Relaxed crystal structures

Bi15Sc16TaS48 (R3), relaxed in r2SCAN:
{"group": "R3", "cell": {"a": 13.583, "c": 35.667}, "sites": [["Bi", "3a", 0, 0, 0], ["Bi", "3a", 0, 0, 0.2484], ["Bi", "3a", 0, 0, 0.4982], ["Bi", "9b", 0.0001, 0.5005, 0.7481], ["Bi", "9b", 0.0005, 0.5017, 0.2484], ["Bi", "9b", 0.0018, 0.5034, 0.4986], ["Bi", "9b", 0.1654, 0.3334, 0.332], ["Sc", "3a", 0, 0, 0.1471], ["Sc", "3a", 0, 0, 0.3985], ["Sc", "3a", 0, 0, 0.6485], ["Sc", "3a", 0, 0, 0.8998], ["Sc", "9b", 0.0001, 0.5, 0.8979], ["Sc", "9b", 0.0004, 0.5007, 0.6485], ["Sc", "9b", 0.0101, 0.5056, 0.3994], ["Sc", "9b", 0.1673, 0.3377, 0.4811], ["Ta", "3a", 0, 0, 0.7457], ["S", "9b", 0.0041, 0.1695, 0.7777], ["S", "9b", 0.0043, 0.8052, 0.0285], ["S", "9b", 0.0046, 0.3102, 0.0287], ["S", "9b", 0.0062, 0.1961, 0.2777], ["S", "9b", 0.0056, 0.6947, 0.7786], ["S", "9b", 0.007, 0.3116, 0.5275], ["S", "9b", 0.0066, 0.6968, 0.2779], ["S", "9b", 0.0079, 0.8098, 0.5279], ["S", "9b", 0.013, 0.8653, 0.6982], ["S", "9b", 0.0209, 0.1581, 0.9464], ["S", "9b", 0.0213, 0.8621, 0.1941], ["S", "9b", 0.0244, 0.1614, 0.4449], ["S", "9b", 0.1734, 0.1422, 0.3616], ["S", "9b", 0.1743, 0.0313, 0.6119], ["S", "9b", 0.1742, 0.1435, 0.8629], ["S", "9b", 0.1785, 0.0328, 0.1113]]}

Bi16AuSc15S48 (R3), relaxed in r2SCAN:
{"group": "R3", "cell": {"a": 13.665, "c": 35.597}, "sites": [["Bi", "3a", 0, 0, 0], ["Bi", "3a", 0, 0, 0.2495], ["Bi", "3a", 0, 0, 0.4994], ["Bi", "3a", 0, 0, 0.7494], ["Bi", "9b", 0.0002, 0.4977, 0.2499], ["Bi", "9b", 0.0003, 0.4994, 0.7494], ["Bi", "9b", 0.1661, 0.8324, 0.3328], ["Bi", "9b", 0.1668, 0.8328, 0.8334], ["Au", "3a", 0, 0, 0.8999], ["Sc", "3a", 0, 0, 0.1491], ["Sc", "3a", 0, 0, 0.3997], ["Sc", "3a", 0, 0, 0.6495], ["Sc", "9b", 0.0001, 0.4998, 0.3997], ["Sc", "9b", 0.0003, 0.5009, 0.8994], ["Sc", "9b", 0.1661, 0.3337, 0.9828], ["Sc", "9b", 0.1671, 0.8321, 0.483], ["S", "9b", 0.0074, 0.1996, 0.5294], ["S", "9b", 0.0068, 0.6984, 0.0291], ["S", "9b", 0.0072, 0.8098, 0.2796], ["S", "9b", 0.0077, 0.1987, 0.0298], ["S", "9b", 0.0075, 0.3087, 0.2796], ["S", "9b", 0.0075, 0.31, 0.7798], ["S", "9b", 0.0079, 0.8107, 0.7799], ["S", "9b", 0.0088, 0.6978, 0.5301], ["S", "9b", 0.02, 0.863, 0.9471], ["S", "9b", 0.0232, 0.1592, 0.6964], ["S", "9b", 0.0236, 0.159, 0.1963], ["S", "9b", 0.0235, 0.8644, 0.4469], ["S", "9b", 0.1738, 0.031, 0.3631], ["S", "9b", 0.1739, 0.1435, 0.1127], ["S", "9b", 0.1747, 0.0275, 0.8646], ["S", "9b", 0.1745, 0.1419, 0.6131]]}

Bi15Sc16TaS48 (R3), relaxed in HSEsol:
{"group": "R3", "cell": {"a": 13.434, "c": 35.308}, "sites": [["Bi", "3a", 0, 0, 0], ["Bi", "3a", 0, 0, 0.2486], ["Bi", "3a", 0, 0, 0.4983], ["Bi", "9b", 0.0009, 0.5016, 0.2484], ["Bi", "9b", 0.0028, 0.5038, 0.4987], ["Bi", "9b", 0.1659, 0.334, 0.3321], ["Bi", "9b", 0.1659, 0.8325, 0.0815], ["Sc", "3a", 0, 0, 0.147], ["Sc", "3a", 0, 0, 0.3982], ["Sc", "3a", 0, 0, 0.6483], ["Sc", "3a", 0, 0, 0.8997], ["Sc", "9b", 0.0004, 0.5003, 0.8977], ["Sc", "9b", 0.0004, 0.5006, 0.6483], ["Sc", "9b", 0.0093, 0.5048, 0.3992], ["Sc", "9b", 0.1671, 0.3375, 0.4808], ["Ta", "3a", 0, 0, 0.7458], ["S", "9b", 0.0054, 0.1713, 0.7779], ["S", "9b", 0.0051, 0.8058, 0.0286], ["S", "9b", 0.0055, 0.3099, 0.0285], ["S", "9b", 0.0064, 0.6953, 0.7785], ["S", "9b", 0.007, 0.1966, 0.2778], ["S", "9b", 0.0072, 0.311, 0.5274], ["S", "9b", 0.0074, 0.6969, 0.278], ["S", "9b", 0.0087, 0.8097, 0.5277], ["S", "9b", 0.0139, 0.866, 0.698], ["S", "9b", 0.0202, 0.8622, 0.1942], ["S", "9b", 0.0206, 0.1575, 0.9464], ["S", "9b", 0.024, 0.1602, 0.4449], ["S", "9b", 0.1743, 0.1428, 0.3616], ["S", "9b", 0.175, 0.0327, 0.6117], ["S", "9b", 0.1749, 0.1424, 0.8628], ["S", "9b", 0.1798, 0.0332, 0.1118]]}

Bi15Sc16MoS48 (R3), relaxed in r2SCAN:
{"group": "R3", "cell": {"a": 13.589, "c": 35.63}, "sites": [["Bi", "3a", 0, 0, 0], ["Bi", "3a", 0, 0, 0.2487], ["Bi", "3a", 0, 0, 0.4986], ["Bi", "9b", 0.0004, 0.4982, 0.9989], ["Bi", "9b", 0.0014, 0.5015, 0.2488], ["Bi", "9b", 0.0042, 0.5039, 0.4989], ["Bi", "9b", 0.1665, 0.8331, 0.082], ["Sc", "3a", 0, 0, 0.148], ["Sc", "3a", 0, 0, 0.3987], ["Sc", "3a", 0, 0, 0.6503], ["Sc", "3a", 0, 0, 0.8999], ["Sc", "9b", 0.0007, 0.501, 0.6488], ["Sc", "9b", 0.0078, 0.5041, 0.3997], ["Sc", "9b", 0.1664, 0.8328, 0.2316], ["Sc", "9b", 0.1672, 0.3383, 0.4811], ["Mo", "3a", 0, 0, 0.7445], ["S", "9b", 0.0049, 0.3097, 0.0289], ["S", "9b", 0.0048, 0.8063, 0.0289], ["S", "9b", 0.0063, 0.1735, 0.7781], ["S", "9b", 0.0058, 0.6945, 0.779], ["S", "9b", 0.007, 0.1972, 0.2784], ["S", "9b", 0.0067, 0.3108, 0.5279], ["S", "9b", 0.0068, 0.6965, 0.2784], ["S", "9b", 0.0082, 0.8101, 0.5282], ["S", "9b", 0.0138, 0.8649, 0.6991], ["S", "9b", 0.0205, 0.8616, 0.195], ["S", "9b", 0.0213, 0.1584, 0.9464], ["S", "9b", 0.0243, 0.1612, 0.4452], ["S", "9b", 0.1735, 0.1422, 0.3618], ["S", "9b", 0.1736, 0.0314, 0.6125], ["S", "9b", 0.1744, 0.1428, 0.8631], ["S", "9b", 0.1782, 0.0322, 0.1121]]}

Bi15Sc16RuS48 (R3), relaxed in r2SCAN:
{"group": "R3", "cell": {"a": 13.593, "c": 35.643}, "sites": [["Bi", "3a", 0, 0, 0], ["Bi", "3a", 0, 0, 0.2491], ["Bi", "3a", 0, 0, 0.4987], ["Bi", "9b", 0.0015, 0.501, 0.2491], ["Bi", "9b", 0.0012, 0.5029, 0.4991], ["Bi", "9b", 0.166, 0.3341, 0.0819], ["Bi", "9b", 0.1663, 0.8306, 0.3323], ["Sc", "3a", 0, 0, 0.1477], ["Sc", "3a", 0, 0, 0.3987], ["Sc", "3a", 0, 0, 0.6514], ["Sc", "3a", 0, 0, 0.8999], ["Sc", "9b", 0.0062, 0.5052, 0.399], ["Sc", "9b", 0.1656, 0.3337, 0.9822], ["Sc", "9b", 0.1665, 0.8327, 0.2318], ["Sc", "9b", 0.1675, 0.3376, 0.4816], ["Ru", "3a", 0, 0, 0.7503], ["S", "9b", 0.0043, 0.3107, 0.0292], ["S", "9b", 0.0054, 0.6962, 0.2782], ["S", "9b", 0.0058, 0.6944, 0.7791], ["S", "9b", 0.0064, 0.8076, 0.0288], ["S", "9b", 0.0073, 0.1965, 0.2782], ["S", "9b", 0.0066, 0.311, 0.5282], ["S", "9b", 0.0075, 0.1748, 0.7786], ["S", "9b", 0.0085, 0.8106, 0.5283], ["S", "9b", 0.0151, 0.8629, 0.6979], ["S", "9b", 0.021, 0.1584, 0.9465], ["S", "9b", 0.021, 0.8619, 0.1946], ["S", "9b", 0.0251, 0.1615, 0.4453], ["S", "9b", 0.1736, 0.0322, 0.6124], ["S", "9b", 0.1739, 0.1421, 0.362], ["S", "9b", 0.1748, 0.1438, 0.8633], ["S", "9b", 0.1779, 0.0328, 0.1119]]}

Bi15PdSc16S48 (P1), relaxed in r2SCAN:
{"group": "P1", "cell": {"a": 13.581, "b": 13.617, "c": 14.216, "alpha": 118.39, "beta": 61.51, "gamma": 120.13}, "sites": [["Pd", "1a", 0.9935, 0.5118, 0.5141], ["Bi", "1a", 0.2452, 0.25, 0.249], ["Bi", "1a", -0.0004, 0.5016, 0.9995], ["Bi", "1a", 0.2526, 0.251, 0.746], ["Bi", "1a", 0.0011, 1.0008, 0.4977], ["Bi", "1a", 0.2454, 0.7443, 0.25], ["Bi", "1a", -0.0013, 0.9968, 0.9966], ["Bi", "1a", 0.2508, 0.7518, 0.7467], ["Bi", "1a", 0.4991, 0.5005, 0.5008], ["Bi", "1a", 0.7549, 0.2485, 0.2483], ["Bi", "1a", 0.4999, 0.499, 1.0009], ["Bi", "1a", 0.7538, 0.2507, 0.7486], ["Bi", "1a", 0.5029, 1.0013, 0.4995], ["Bi", "1a", 0.7484, 0.7478, 0.2491], ["Bi", "1a", 0.5004, 1.0009, 1], ["Bi", "1a", 0.7474, 0.7498, 0.7495], ["Sc", "1a", 0.4013, 0.1009, 0.3009], ["Sc", "1a", 0.1507, 0.3483, 0.0457], ["Sc", "1a", 0.4017, 0.1017, 0.7989], ["Sc", "1a", 0.1475, 0.3526, 0.5443], ["Sc", "1a", 0.3906, 0.5991, 0.3043], ["Sc", "1a", 0.1503, 0.8484, 0.0495], ["Sc", "1a", 0.3989, 0.5999, 0.8], ["Sc", "1a", 0.147, 0.8448, 0.5476], ["Sc", "1a", 0.9044, 0.1031, 0.2999], ["Sc", "1a", 0.6491, 0.3511, 0.0514], ["Sc", "1a", 0.9019, 0.0998, 0.7976], ["Sc", "1a", 0.6598, 0.354, 0.5452], ["Sc", "1a", 0.9, 0.5968, 0.303], ["Sc", "1a", 0.6489, 0.8486, 0.0505], ["Sc", "1a", 0.9024, 0.6006, 0.793], ["Sc", "1a", 0.6504, 0.8497, 0.5491], ["S", "1a", 0.3356, 0.4624, 0.4077], ["S", "1a", 0.0397, 0.2926, 0.4045], ["S", "1a", 0.2202, 0.1693, 0.4098], ["S", "1a", 0.2857, 0.4167, 0.1584], ["S", "1a", 0.47, 0.2112, 0.1593], ["S", "1a", 0.0837, 0.0286, 0.1582], ["S", "1a", 0.3346, 0.4614, 0.9073], ["S", "1a", 0.0407, 0.2812, 0.9047], ["S", "1a", 0.22, 0.1656, 0.9058], ["S", "1a", 0.2817, 0.4201, 0.6608], ["S", "1a", 0.4771, 0.2157, 0.6586], ["S", "1a", 0.0836, 0.0295, 0.6582], ["S", "1a", 0.3329, 0.9584, 0.409], ["S", "1a", 0.0362, 0.7831, 0.4088], ["S", "1a", 0.1929, 0.6456, 0.4143], ["S", "1a", 0.289, 0.9156, 0.16], ["S", "1a", 0.4668, 0.7127, 0.1629], ["S", "1a", 0.0825, 0.5278, 0.1565], ["S", "1a", 0.334, 0.961, 0.9076], ["S", "1a", 0.0386, 0.7777, 0.907], ["S", "1a", 0.2185, 0.666, 0.9097], ["S", "1a", 0.2859, 0.9159, 0.6593], ["S", "1a", 0.4712, 0.7132, 0.6599], ["S", "1a", 0.0845, 0.5374, 0.6392], ["S", "1a", 0.8576, 0.4678, 0.4142], ["S", "1a", 0.5433, 0.2836, 0.4088], ["S", "1a", 0.7214, 0.1651, 0.4082], ["S", "1a", 0.7859, 0.4166, 0.1624], ["S", "1a", 0.9709, 0.2078, 0.1535], ["S", "1a", 0.587, 0.0334, 0.161], ["S", "1a", 0.8332, 0.4645, 0.907], ["S", "1a", 0.5362, 0.281, 0.9112], ["S", "1a", 0.7221, 0.1697, 0.9073], ["S", "1a", 0.8106, 0.4184, 0.6408], ["S", "1a", 0.9698, 0.2154, 0.6581], ["S", "1a", 0.5835, 0.0292, 0.6604], ["S", "1a", 0.8333, 0.9622, 0.4083], ["S", "1a", 0.5345, 0.7786, 0.4099], ["S", "1a", 0.7203, 0.6657, 0.4104], ["S", "1a", 0.7879, 0.9156, 0.1588], ["S", "1a", 0.9693, 0.7112, 0.1603], ["S", "1a", 0.5793, 0.5291, 0.1624], ["S", "1a", 0.8315, 0.9639, 0.9104], ["S", "1a", 0.5333, 0.7795, 0.9131], ["S", "1a", 0.7198, 0.6662, 0.9077], ["S", "1a", 0.7878, 0.9186, 0.6592], ["S", "1a", 0.963, 0.7113, 0.6572], ["S", "1a", 0.5832, 0.5282, 0.6596]]}

Bi15Sc16HfS48 (R3), relaxed in r2SCAN:
{"group": "R3", "cell": {"a": 13.6, "c": 35.673}, "sites": [["Bi", "3a", 0, 0, 0], ["Bi", "3a", 0, 0, 0.2488], ["Bi", "3a", 0, 0, 0.4982], ["Bi", "9b", 0, 0.4994, 0.7484], ["Bi", "9b", 0.0019, 0.5004, 0.2488], ["Bi", "9b", 0.0019, 0.5044, 0.4993], ["Bi", "9b", 0.0029, 0.4996, 0.9978], ["Sc", "3a", 0, 0, 0.1477], ["Sc", "3a", 0, 0, 0.3985], ["Sc", "3a", 0, 0, 0.6515], ["Sc", "3a", 0, 0, 0.8997], ["Sc", "9b", 0.0019, 0.5015, 0.6489], ["Sc", "9b", 0.0072, 0.5039, 0.3996], ["Sc", "9b", 0.1672, 0.832, 0.2315], ["Sc", "9b", 0.1675, 0.3376, 0.4813], ["Hf", "3a", 0, 0, 0.7429], ["S", "9b", 0.0051, 0.3098, 0.0288], ["S", "9b", 0.0054, 0.8079, 0.029], ["S", "9b", 0.0064, 0.6944, 0.7792], ["S", "9b", 0.0062, 0.6966, 0.2781], ["S", "9b", 0.0065, 0.1736, 0.7781], ["S", "9b", 0.0066, 0.197, 0.2782], ["S", "9b", 0.0067, 0.3109, 0.528], ["S", "9b", 0.0086, 0.8106, 0.528], ["S", "9b", 0.0168, 0.8619, 0.6976], ["S", "9b", 0.0212, 0.1586, 0.9461], ["S", "9b", 0.0205, 0.8618, 0.1949], ["S", "9b", 0.025, 0.1616, 0.4449], ["S", "9b", 0.1742, 0.0321, 0.6121], ["S", "9b", 0.1736, 0.1416, 0.3616], ["S", "9b", 0.1747, 0.1433, 0.863], ["S", "9b", 0.178, 0.0318, 0.1122]]}
